Relaxed structures from a DFT study of gaseous Sn(NH2)2; name: diamidotin

They can include metastable forms and fragments. An ion may have rearranged or come apart. Learned potentials proposed many of the starting structures.

The neutral form of Sn(NH2)2 (4 H, 2 N and 1 Sn atoms, singlet), relaxed in ωB97X-D3(BJ):
7
pbc="F F F"
Sn 1.208 0.56 0.396
N 0.479 0.005 -1.399
H 0.996 0.109 -2.257
H -0.429 -0.401 -1.565
N -0.444 0.01 1.41
H -1.276 -0.393 1.006
H -0.534 0.109 2.409

The cation of Sn(NH2)2 (4 H, 2 N and 1 Sn atoms, charge +1, doublet), relaxed in ωB97X-D3(BJ):
7
pbc="F F F"
Sn 1.143 0.955 0.29
N 0.637 0.01 -1.361
H 1.168 0.11 -2.217
H -0.111 -0.658 -1.477
N -0.652 -0.04 1.337
H -1.609 0.323 1.312
H -0.577 -0.701 2.116

The anion of Sn(NH2)2 (4 H, 2 N and 1 Sn atoms, charge -1, doublet), relaxed in ωB97X-D3(BJ):
7
pbc="F F F"
Sn 0.946 0.963 0.506
N 0.067 0.362 -1.357
H 0.33 -0.588 -1.604
H 0.379 0.949 -2.125
N -0.493 -0.172 1.59
H -0.075 -0.96 2.072
H -1.154 -0.554 0.919
